Relaxed structures from a DFT study of Sc on Ru's site at the basal ⟨a⟩ edge dislocation in Ru (P63/mmc)

They can include metastable forms and reference structures, such as a clean host or a free molecule. Learned potentials proposed many of the starting structures, and made any amorphous part.

The defect in the dipole's cell (Ru743Sc), relaxed in PBEsol with the first 500 atoms held:
744
Lattice="41.8698 0 0 0.0729 25.5336 2.3305 0 0 9.3219" pbc="T T T"
Ru 9.901 5.577 0.554
Ru 4.471 1.298 0.74
Ru 15.733 1.311 0.733
Ru 7.262 1.406 0.698
Ru 10.095 1.443 0.69
Ru 12.938 1.419 0.696
Ru 4.173 5.471 0.749
Ru 16.022 5.474 0.738
Ru 7.103 5.578 0.681
Ru 13.245 5.621 0.669
Ru 24.102 0.865 0.804
Ru 21.319 1.009 0.784
Ru 1.676 1.15 0.764
Ru 18.534 1.159 0.763
Ru 29.698 4.915 0.788
Ru 26.981 4.971 0.786
Ru 35.134 4.976 0.785
Ru 24.264 5.072 0.781
Ru 37.849 5.077 0.781
Ru 21.541 5.201 0.775
Ru 40.57 5.202 0.775
Ru 1.43 5.335 0.768
Ru 18.815 5.339 0.767
Ru 8.628 3.496 1.405
Ru 11.547 3.532 1.365
Ru 0.19 3.17 1.537
Ru 20.036 3.173 1.536
Ru 2.963 3.311 1.514
Ru 17.249 3.324 1.504
Ru 5.788 3.47 1.456
Ru 14.428 3.473 1.461
Ru 31.063 7.032 1.546
Ru 25.691 7.139 1.548
Ru 28.376 7.061 1.546
Ru 33.751 7.065 1.547
Ru 36.436 7.144 1.549
Ru 25.809 11.398 1.529
Ru 23.187 11.537 1.545
Ru 23.345 15.846 1.531
Ru 25.554 2.906 1.566
Ru 22.799 3.031 1.552
Ru 23.013 7.254 1.551
Ru 39.115 7.257 1.551
Ru 20.35 7.39 1.56
Ru 41.782 7.389 1.557
Ru 2.553 7.53 1.575
Ru 17.712 7.539 1.58
Ru 5.15 7.698 1.622
Ru 15.136 7.723 1.636
Ru 20.576 11.691 1.563
Ru 41.578 11.687 1.561
Ru 2.316 11.837 1.58
Ru 17.971 11.848 1.583
Ru 4.92 11.984 1.602
Ru 15.368 11.998 1.605
Ru 7.533 12.089 1.621
Ru 10.146 12.115 1.636
Ru 12.755 12.094 1.623
Ru 20.738 16.004 1.55
Ru 2.19 16.139 1.56
Ru 18.112 16.15 1.561
Ru 4.835 16.262 1.568
Ru 7.493 16.35 1.574
Ru 15.468 16.273 1.569
Ru 10.153 16.38 1.577
Ru 12.812 16.356 1.575
Ru 7.663 7.888 1.708
Ru 12.62 7.874 1.74
Ru 10.159 7.818 1.769
Ru 11.422 5.6 2.842
Ru 8.68 5.588 2.918
Ru 8.665 1.425 3.028
Ru 11.523 1.447 3.008
Ru 14.332 1.374 3.049
Ru 5.598 5.536 3.048
Ru 22.711 0.936 3.125
Ru 19.927 1.083 3.104
Ru 3.072 1.224 3.084
Ru 17.135 1.235 3.081
Ru 5.876 1.366 3.051
Ru 28.34 4.937 3.118
Ru 31.057 4.91 3.119
Ru 25.622 5.018 3.114
Ru 36.492 5.023 3.114
Ru 22.904 5.135 3.109
Ru 39.209 5.138 3.109
Ru 0.062 5.268 3.103
Ru 20.179 5.269 3.102
Ru 2.804 5.402 3.094
Ru 17.424 5.408 3.087
Ru 14.637 5.551 3.055
Ru 28.409 9.181 3.082
Ru 31.069 9.156 3.08
Ru 33.728 9.185 3.083
Ru 25.753 9.265 3.088
Ru 36.386 9.271 3.089
Ru 23.11 9.389 3.096
Ru 39.031 9.393 3.096
Ru 20.483 9.535 3.108
Ru 41.662 9.532 3.106
Ru 2.405 9.682 3.123
Ru 17.877 9.694 3.126
Ru 23.251 13.691 3.074
Ru 20.646 13.848 3.094
Ru 2.259 13.991 3.11
Ru 18.035 14.002 3.112
Ru 4.883 14.128 3.126
Ru 15.413 14.139 3.127
Ru 7.516 14.218 3.138
Ru 12.781 14.225 3.141
Ru 10.149 14.255 3.145
Ru 20.871 18.149 3.099
Ru 18.208 18.285 3.106
Ru 4.784 18.389 3.108
Ru 15.529 18.399 3.109
Ru 7.47 18.469 3.11
Ru 10.157 18.503 3.111
Ru 12.845 18.476 3.11
Ru 21.185 22.365 3.122
Ru 18.419 22.509 3.104
Ru 4.67 22.621 3.091
Ru 15.664 22.633 3.09
Ru 7.418 22.709 3.08
Ru 10.166 22.745 3.076
Ru 12.916 22.717 3.08
Ru 4.992 9.849 3.151
Ru 15.295 9.866 3.158
Ru 7.577 9.971 3.202
Ru 10.145 9.992 3.228
Ru 12.716 9.982 3.209
Ru 10.095 3.496 3.707
Ru 12.965 3.523 3.729
Ru 4.374 3.387 3.818
Ru 15.847 3.402 3.819
Ru 7.219 3.535 3.766
Ru 6.004 24.78 3.836
Ru 14.339 24.794 3.835
Ru 8.776 24.852 3.818
Ru 11.563 24.857 3.816
Ru 26.929 2.857 3.902
Ru 24.178 2.965 3.89
Ru 21.42 3.101 3.875
Ru 40.679 3.101 3.876
Ru 1.574 3.241 3.858
Ru 18.645 3.248 3.851
Ru 29.719 7.038 3.877
Ru 32.407 7.041 3.877
Ru 27.032 7.095 3.877
Ru 35.094 7.098 3.878
Ru 24.351 7.192 3.88
Ru 37.776 7.198 3.88
Ru 21.679 7.32 3.885
Ru 40.451 7.322 3.884
Ru 1.236 7.458 3.894
Ru 19.028 7.463 3.896
Ru 3.858 7.61 3.922
Ru 16.419 7.627 3.931
Ru 27.124 11.348 3.852
Ru 24.496 11.463 3.868
Ru 21.881 11.614 3.884
Ru 1.012 11.762 3.901
Ru 19.273 11.769 3.903
Ru 3.618 11.914 3.922
Ru 16.671 11.926 3.925
Ru 6.225 12.043 3.942
Ru 14.065 12.057 3.946
Ru 22.046 15.927 3.871
Ru 19.427 16.079 3.886
Ru 3.511 16.205 3.895
Ru 16.792 16.215 3.895
Ru 6.163 16.311 3.901
Ru 14.141 16.321 3.902
Ru 8.823 16.374 3.906
Ru 11.482 16.376 3.906
Ru 22.414 20.2 3.89
Ru 19.677 20.339 3.882
Ru 3.369 20.455 3.876
Ru 16.955 20.466 3.876
Ru 6.086 20.557 3.871
Ru 8.803 20.618 3.868
Ru 11.521 20.618 3.868
Ru 14.239 20.567 3.871
Ru 22.684 24.381 3.895
Ru 19.899 24.53 3.872
Ru 3.228 24.663 3.855
Ru 17.116 24.674 3.852
Ru 6.408 7.809 3.983
Ru 13.884 7.835 4.021
Ru 8.841 12.116 3.961
Ru 11.449 12.112 3.962
Ru 8.9 7.882 4.086
Ru 11.399 7.853 4.086
Ru 10.269 5.571 5.209
Ru 13.051 5.58 5.301
Ru 21.319 1.009 5.445
Ru 1.677 1.151 5.426
Ru 18.533 1.158 5.423
Ru 4.471 1.296 5.399
Ru 15.732 1.314 5.398
Ru 7.263 1.408 5.362
Ru 10.099 1.441 5.35
Ru 12.938 1.415 5.354
Ru 29.699 4.918 5.45
Ru 26.981 4.971 5.446
Ru 35.133 4.976 5.447
Ru 24.264 5.072 5.442
Ru 37.85 5.078 5.442
Ru 21.542 5.2 5.436
Ru 40.57 5.203 5.437
Ru 1.424 5.335 5.429
Ru 18.805 5.34 5.428
Ru 4.2 5.466 5.408
Ru 16.055 5.485 5.403
Ru 6.974 5.611 5.356
Ru 27.08 9.217 5.416
Ru 29.738 9.161 5.411
Ru 32.398 9.161 5.412
Ru 35.058 9.222 5.416
Ru 24.429 9.324 5.422
Ru 37.711 9.328 5.423
Ru 21.794 9.461 5.431
Ru 40.349 9.462 5.431
Ru 1.101 9.605 5.444
Ru 19.177 9.613 5.447
Ru 24.552 13.614 5.393
Ru 21.949 13.77 5.415
Ru 0.951 13.918 5.433
Ru 19.341 13.926 5.434
Ru 3.57 14.062 5.449
Ru 22.193 18.076 5.422
Ru 19.542 18.219 5.433
Ru 3.444 18.335 5.437
Ru 16.87 18.346 5.438
Ru 6.126 18.435 5.439
Ru 14.188 18.442 5.44
Ru 8.813 18.493 5.441
Ru 11.502 18.498 5.441
Ru 19.799 22.439 5.442
Ru 3.295 22.563 5.428
Ru 17.041 22.574 5.428
Ru 6.044 22.671 5.416
Ru 8.793 22.734 5.408
Ru 11.54 22.739 5.406
Ru 14.29 22.681 5.415
Ru 24.102 0.865 5.465
Ru 3.703 9.761 5.466
Ru 16.585 9.782 5.469
Ru 6.28 9.925 5.505
Ru 14.003 9.938 5.516
Ru 16.725 14.076 5.45
Ru 6.198 14.183 5.463
Ru 8.833 14.246 5.474
Ru 14.098 14.19 5.466
Ru 11.465 14.251 5.474
Ru 22.573 22.291 5.466
Ru 8.864 9.995 5.552
Ru 11.425 9.997 5.553
Ru 8.654 3.524 6.037
Ru 5.778 3.46 6.131
Ru 11.563 3.492 6.06
Ru 14.411 3.491 6.104
Ru 10.173 24.868 6.145
Ru 25.555 2.905 6.227
Ru 22.8 3.03 6.213
Ru 0.189 3.17 6.199
Ru 20.034 3.174 6.195
Ru 2.968 3.313 6.171
Ru 17.253 3.323 6.17
Ru 31.063 7.032 6.207
Ru 25.691 7.139 6.209
Ru 28.375 7.061 6.207
Ru 33.75 7.065 6.208
Ru 36.436 7.144 6.209
Ru 23.013 7.254 6.212
Ru 39.115 7.258 6.212
Ru 20.35 7.39 6.219
Ru 41.782 7.389 6.219
Ru 2.556 7.528 6.234
Ru 17.717 7.541 6.242
Ru 25.809 11.4 6.19
Ru 23.187 11.538 6.206
Ru 20.576 11.691 6.224
Ru 41.578 11.687 6.222
Ru 2.316 11.837 6.241
Ru 17.971 11.849 6.244
Ru 23.345 15.846 6.192
Ru 20.739 16.005 6.21
Ru 2.19 16.139 6.221
Ru 18.112 16.15 6.222
Ru 4.835 16.262 6.229
Ru 7.493 16.349 6.235
Ru 15.468 16.273 6.23
Ru 10.152 16.38 6.238
Ru 12.812 16.356 6.235
Ru 21.04 20.27 6.215
Ru 18.316 20.404 6.209
Ru 4.727 20.509 6.204
Ru 15.597 20.52 6.204
Ru 7.445 20.594 6.2
Ru 10.162 20.626 6.198
Ru 12.879 20.6 6.2
Ru 24.083 24.305 6.236
Ru 21.291 24.456 6.213
Ru 1.84 24.595 6.194
Ru 18.507 24.604 6.193
Ru 4.617 24.726 6.174
Ru 15.727 24.736 6.174
Ru 7.388 24.823 6.159
Ru 12.949 24.831 6.153
Ru 5.148 7.696 6.282
Ru 15.139 7.734 6.302
Ru 4.92 11.984 6.263
Ru 15.369 11.998 6.266
Ru 7.533 12.088 6.28
Ru 10.145 12.115 6.297
Ru 12.755 12.094 6.286
Ru 10.139 7.82 6.431
Ru 7.669 7.877 6.381
Ru 12.633 7.89 6.387
Ru 8.727 5.606 7.514
Ru 11.46 5.591 7.553
Ru 3.073 1.223 7.745
Ru 17.135 1.237 7.741
Ru 5.872 1.363 7.715
Ru 8.673 1.441 7.674
Ru 11.529 1.432 7.689
Ru 14.325 1.382 7.705
Ru 5.578 5.539 7.727
Ru 14.614 5.551 7.693
Ru 28.409 9.181 7.743
Ru 31.068 9.156 7.74
Ru 33.728 9.184 7.744
Ru 25.753 9.266 7.749
Ru 23.251 13.691 7.735
Ru 7.418 22.709 7.742
Ru 10.167 22.744 7.737
Ru 12.915 22.716 7.74
Ru 22.712 0.935 7.785
Ru 19.926 1.083 7.765
Ru 28.34 4.937 7.779
Ru 31.057 4.91 7.78
Ru 25.622 5.018 7.775
Ru 36.492 5.023 7.775
Ru 22.904 5.135 7.77
Ru 39.209 5.138 7.77
Ru 0.06 5.268 7.764
Ru 20.178 5.269 7.763
Ru 2.807 5.401 7.752
Ru 17.427 5.41 7.752
Ru 36.386 9.271 7.75
Ru 23.109 9.389 7.757
Ru 39.031 9.393 7.757
Ru 20.483 9.535 7.768
Ru 41.662 9.532 7.768
Ru 2.405 9.682 7.783
Ru 17.878 9.694 7.788
Ru 4.992 9.846 7.812
Ru 15.296 9.871 7.82
Ru 20.646 13.849 7.755
Ru 2.259 13.991 7.771
Ru 18.035 14.002 7.772
Ru 4.883 14.127 7.786
Ru 15.413 14.14 7.789
Ru 7.516 14.219 7.8
Ru 12.781 14.225 7.801
Ru 10.149 14.255 7.806
Ru 20.871 18.149 7.758
Ru 18.207 18.285 7.767
Ru 4.785 18.389 7.769
Ru 15.53 18.399 7.77
Ru 7.469 18.47 7.771
Ru 10.158 18.503 7.772
Ru 12.845 18.476 7.771
Ru 21.182 22.366 7.782
Ru 18.419 22.508 7.765
Ru 4.671 22.622 7.751
Ru 15.664 22.633 7.752
Ru 7.572 9.978 7.861
Ru 10.147 9.992 7.889
Ru 12.711 9.979 7.872
Ru 7.233 3.523 8.403
Ru 10.09 3.501 8.373
Ru 12.978 3.547 8.415
Ru 21.419 3.101 8.536
Ru 40.678 3.101 8.538
Ru 1.576 3.241 8.517
Ru 18.647 3.249 8.515
Ru 4.365 3.387 8.488
Ru 15.836 3.402 8.469
Ru 29.719 7.039 8.538
Ru 32.407 7.04 8.538
Ru 27.032 7.094 8.539
Ru 35.094 7.1 8.539
Ru 24.351 7.193 8.541
Ru 37.776 7.197 8.541
Ru 21.679 7.32 8.545
Ru 40.451 7.322 8.545
Ru 27.124 11.346 8.514
Ru 24.496 11.464 8.529
Ru 21.881 11.613 8.545
Ru 22.045 15.927 8.533
Ru 19.428 16.078 8.547
Ru 19.678 20.338 8.543
Ru 3.37 20.455 8.537
Ru 16.956 20.466 8.537
Ru 6.086 20.557 8.532
Ru 8.803 20.615 8.529
Ru 11.521 20.622 8.529
Ru 14.238 20.566 8.532
Ru 19.899 24.531 8.533
Ru 3.229 24.663 8.515
Ru 17.116 24.675 8.513
Ru 6.003 24.781 8.498
Ru 8.778 24.85 8.479
Ru 14.338 24.793 8.495
Ru 11.565 24.858 8.479
Ru 26.929 2.857 8.563
Ru 24.178 2.964 8.551
Ru 1.237 7.458 8.554
Ru 19.03 7.463 8.559
Ru 3.858 7.607 8.583
Ru 16.42 7.631 8.595
Ru 1.012 11.762 8.562
Ru 19.273 11.769 8.564
Ru 3.618 11.912 8.583
Ru 16.671 11.928 8.587
Ru 6.224 12.047 8.604
Ru 8.841 12.112 8.62
Ru 11.449 12.118 8.625
Ru 14.064 12.053 8.607
Ru 3.511 16.204 8.556
Ru 16.792 16.216 8.557
Ru 6.163 16.312 8.562
Ru 14.141 16.32 8.564
Ru 8.823 16.373 8.567
Ru 11.483 16.377 8.567
Ru 22.405 20.2 8.551
Ru 22.684 24.38 8.554
Ru 6.411 7.811 8.66
Ru 13.888 7.837 8.66
Ru 8.905 7.877 8.739
Ru 11.405 7.865 8.753
Ru 27.08 9.218 10.076
Ru 29.738 9.159 10.072
Ru 32.398 9.162 10.073
Ru 35.058 9.221 10.077
Ru 24.429 9.323 10.083
Ru 37.71 9.328 10.084
Ru 21.794 9.461 10.093
Ru 40.349 9.461 10.092
Ru 1.102 9.605 10.105
Ru 19.177 9.613 10.107
Ru 3.701 9.763 10.126
Ru 16.581 9.779 10.133
Ru 24.551 13.611 10.053
Ru 21.949 13.771 10.076
Ru 0.951 13.918 10.094
Ru 19.341 13.926 10.095
Ru 3.57 14.063 10.11
Ru 16.725 14.075 10.112
Ru 6.198 14.181 10.124
Ru 8.833 14.248 10.134
Ru 11.465 14.249 10.136
Ru 14.098 14.192 10.126
Ru 22.192 18.076 10.081
Ru 19.542 18.219 10.095
Ru 3.444 18.335 10.098
Ru 16.87 18.346 10.099
Ru 6.126 18.434 10.101
Ru 14.188 18.444 10.101
Ru 8.813 18.495 10.102
Ru 11.502 18.497 10.102
Ru 22.571 22.291 10.124
Ru 19.8 22.439 10.104
Ru 3.295 22.563 10.089
Ru 17.041 22.575 10.089
Ru 6.044 22.671 10.077
Ru 8.793 22.735 10.068
Ru 11.541 22.739 10.069
Ru 14.289 22.68 10.076
Ru 6.283 9.923 10.167
Ru 14.004 9.938 10.177
Ru 8.863 10.001 10.21
Ru 11.424 9.991 10.218
Ru 4.617 24.724 10.837
Ru 15.725 24.739 10.833
Ru 7.392 24.823 10.816
Ru 12.953 24.833 10.817
Ru 10.167 24.869 10.807
Ru 21.041 20.27 10.877
Ru 18.316 20.404 10.87
Ru 4.728 20.509 10.865
Ru 15.597 20.52 10.865
Ru 7.445 20.593 10.861
Ru 10.162 20.626 10.859
Ru 12.88 20.6 10.861
Ru 24.082 24.303 10.898
Ru 21.292 24.456 10.874
Ru 1.84 24.595 10.855
Ru 18.506 24.604 10.854
Ru 29.637 0.694 0.839
Ru 32.429 0.682 0.842
Ru 35.207 0.742 0.822
Ru 26.87 0.755 0.822
Ru 37.987 0.867 0.804
Ru 40.764 1.007 0.785
Ru 32.417 4.922 0.789
Ru 31.091 15.545 1.429
Ru 33.662 15.55 1.437
Ru 28.441 11.315 1.517
Ru 31.074 11.281 1.511
Ru 33.707 11.313 1.515
Ru 36.34 11.396 1.529
Ru 38.965 11.534 1.544
Ru 28.521 15.561 1.453
Ru 25.933 15.675 1.503
Ru 36.248 15.661 1.496
Ru 38.829 15.839 1.532
Ru 41.436 15.997 1.55
Ru 28.299 2.827 1.578
Ru 31.049 2.797 1.581
Ru 33.798 2.813 1.578
Ru 36.544 2.908 1.568
Ru 39.298 3.031 1.554
Ru 28.618 17.649 2.935
Ru 33.602 17.623 2.874
Ru 31.133 17.749 2.885
Ru 28.469 13.443 3.034
Ru 31.083 13.42 3.019
Ru 33.693 13.44 3.033
Ru 26.103 17.822 3.028
Ru 36.107 17.802 3.028
Ru 25.486 0.807 3.143
Ru 36.593 0.794 3.146
Ru 39.373 0.932 3.126
Ru 0.285 1.078 3.106
Ru 33.774 4.944 3.116
Ru 25.856 13.543 3.053
Ru 36.308 13.538 3.051
Ru 38.914 13.683 3.073
Ru 41.518 13.841 3.093
Ru 23.51 17.998 3.079
Ru 38.684 17.992 3.075
Ru 41.319 18.142 3.098
Ru 2.107 18.275 3.106
Ru 23.957 22.218 3.146
Ru 38.238 22.217 3.15
Ru 41.03 22.361 3.121
Ru 1.916 22.499 3.105
Ru 28.259 0.713 3.164
Ru 31.035 0.672 3.175
Ru 33.822 0.703 3.162
Ru 26.766 22.065 3.202
Ru 35.455 22.092 3.19
Ru 29.608 22.049 3.259
Ru 32.451 22.071 3.272
Ru 29.758 11.286 3.843
Ru 32.39 11.287 3.842
Ru 29.808 15.534 3.765
Ru 32.367 15.539 3.762
Ru 27.228 15.607 3.809
Ru 34.957 15.598 3.799
Ru 37.538 15.748 3.844
Ru 24.644 15.762 3.85
Ru 29.676 2.802 3.91
Ru 32.424 2.802 3.91
Ru 35.171 2.861 3.902
Ru 37.92 2.965 3.891
Ru 35.025 11.35 3.851
Ru 37.654 11.46 3.867
Ru 40.273 11.61 3.883
Ru 40.131 15.92 3.872
Ru 0.878 16.069 3.886
Ru 37.061 20.044 3.919
Ru 25.153 20.056 3.912
Ru 39.791 20.195 3.886
Ru 0.65 20.329 3.882
Ru 25.472 24.233 3.921
Ru 36.744 24.239 3.93
Ru 39.536 24.377 3.894
Ru 0.448 24.524 3.874
Sc 33.999 19.928 4.038
Ru 28.056 19.958 3.985
Ru 28.253 24.134 3.961
Ru 31.069 24.121 3.976
Ru 33.932 24.1 3.962
Ru 30.816 19.946 4.126
Ru 29.859 17.657 5.231
Ru 32.368 17.666 5.229
Ru 27.362 17.716 5.316
Ru 34.875 17.65 5.346
Ru 40.763 1.006 5.445
Ru 32.416 4.918 5.449
Ru 29.776 13.42 5.356
Ru 32.386 13.417 5.351
Ru 27.159 13.483 5.373
Ru 35.003 13.478 5.372
Ru 37.613 13.607 5.391
Ru 40.215 13.764 5.414
Ru 24.812 17.916 5.39
Ru 37.388 17.911 5.385
Ru 39.998 18.069 5.423
Ru 0.774 18.21 5.432
Ru 0.536 22.431 5.443
Ru 29.643 0.69 5.499
Ru 32.432 0.684 5.504
Ru 35.206 0.745 5.487
Ru 26.871 0.752 5.481
Ru 37.984 0.863 5.465
Ru 25.358 22.14 5.496
Ru 36.813 22.121 5.503
Ru 39.639 22.287 5.464
Ru 28.208 22.016 5.576
Ru 31.088 22.034 5.602
Ru 33.955 22.041 5.597
Ru 31.09 15.539 6.087
Ru 33.653 15.541 6.108
Ru 28.515 15.552 6.117
Ru 28.299 2.826 6.236
Ru 31.049 2.794 6.241
Ru 33.797 2.825 6.239
Ru 36.545 2.907 6.227
Ru 39.298 3.031 6.214
Ru 28.44 11.313 6.178
Ru 31.074 11.28 6.172
Ru 33.706 11.312 6.178
Ru 36.341 11.396 6.19
Ru 38.966 11.535 6.206
Ru 25.934 15.679 6.163
Ru 36.251 15.653 6.158
Ru 38.832 15.839 6.193
Ru 41.436 15.997 6.21
Ru 23.785 20.128 6.23
Ru 38.407 20.126 6.228
Ru 41.16 20.263 6.216
Ru 2.009 20.395 6.21
Ru 38.132 24.293 6.237
Ru 40.927 24.451 6.215
Ru 26.56 19.991 6.263
Ru 35.668 19.95 6.309
Ru 29.673 24.094 6.304
Ru 32.513 24.12 6.294
Ru 26.869 24.171 6.269
Ru 35.339 24.169 6.276
Ru 29.667 19.933 6.472
Ru 32.34 19.918 6.496
Ru 31.101 17.724 7.529
Ru 28.621 17.654 7.596
Ru 33.599 17.653 7.583
Ru 28.468 13.442 7.697
Ru 31.08 13.42 7.681
Ru 33.691 13.44 7.694
Ru 25.855 13.543 7.713
Ru 36.31 13.533 7.713
Ru 38.914 13.683 7.734
Ru 26.1 17.824 7.689
Ru 36.114 17.777 7.681
Ru 23.512 17.999 7.742
Ru 38.686 17.992 7.737
Ru 28.255 0.717 7.82
Ru 31.036 0.678 7.833
Ru 33.82 0.708 7.826
Ru 25.485 0.805 7.805
Ru 36.595 0.803 7.802
Ru 39.374 0.935 7.785
Ru 0.285 1.078 7.767
Ru 33.775 4.94 7.779
Ru 41.519 13.842 7.754
Ru 41.318 18.142 7.759
Ru 2.109 18.275 7.766
Ru 23.959 22.216 7.81
Ru 38.244 22.213 7.808
Ru 41.023 22.359 7.783
Ru 1.917 22.499 7.766
Ru 29.62 22.024 7.939
Ru 35.382 22.026 7.876
Ru 26.768 22.071 7.853
Ru 32.525 22.054 7.925
Ru 29.806 15.537 8.427
Ru 32.368 15.542 8.42
Ru 29.758 11.288 8.504
Ru 32.389 11.287 8.504
Ru 35.023 11.349 8.513
Ru 37.654 11.463 8.528
Ru 40.273 11.61 8.544
Ru 27.223 15.602 8.47
Ru 34.951 15.589 8.458
Ru 37.54 15.747 8.509
Ru 24.645 15.764 8.51
Ru 40.131 15.919 8.532
Ru 0.878 16.07 8.547
Ru 0.651 20.331 8.543
Ru 0.447 24.523 8.534
Ru 29.674 2.804 8.57
Ru 32.424 2.802 8.573
Ru 35.172 2.86 8.565
Ru 37.921 2.967 8.551
Ru 27.959 19.926 8.642
Ru 37.039 20.049 8.578
Ru 25.177 20.062 8.576
Ru 39.789 20.193 8.55
Ru 28.258 24.133 8.618
Ru 31.085 24.106 8.629
Ru 33.936 24.117 8.632
Ru 25.473 24.234 8.583
Ru 36.73 24.217 8.581
Ru 39.534 24.376 8.556
Ru 33.926 19.955 8.726
Ru 31.159 19.986 8.775
Ru 29.85 17.652 9.894
Ru 32.364 17.691 9.897
Ru 34.849 17.693 9.942
Ru 29.777 13.418 10.016
Ru 32.385 13.425 10.013
Ru 27.16 13.486 10.035
Ru 35.003 13.48 10.034
Ru 27.358 17.714 9.985
Ru 37.612 13.608 10.053
Ru 40.215 13.765 10.075
Ru 24.811 17.913 10.052
Ru 37.392 17.904 10.051
Ru 39.994 18.07 10.083
Ru 0.774 18.21 10.093
Ru 39.633 22.287 10.127
Ru 0.538 22.432 10.103
Ru 28.201 22.009 10.218
Ru 25.364 22.141 10.163
Ru 36.838 22.137 10.162
Ru 33.946 22.002 10.288
Ru 31.059 22.065 10.271
Ru 35.655 19.949 10.879
Ru 26.58 19.995 10.939
Ru 23.783 20.127 10.888
Ru 38.402 20.125 10.889
Ru 41.162 20.264 10.876
Ru 2.009 20.394 10.87
Ru 26.873 24.17 10.931
Ru 35.33 24.17 10.924
Ru 38.137 24.305 10.897
Ru 40.927 24.451 10.876
Ru 29.654 24.125 10.956
Ru 32.523 24.112 10.956
Ru 32.308 19.942 11.087
Ru 29.62 19.954 11.072
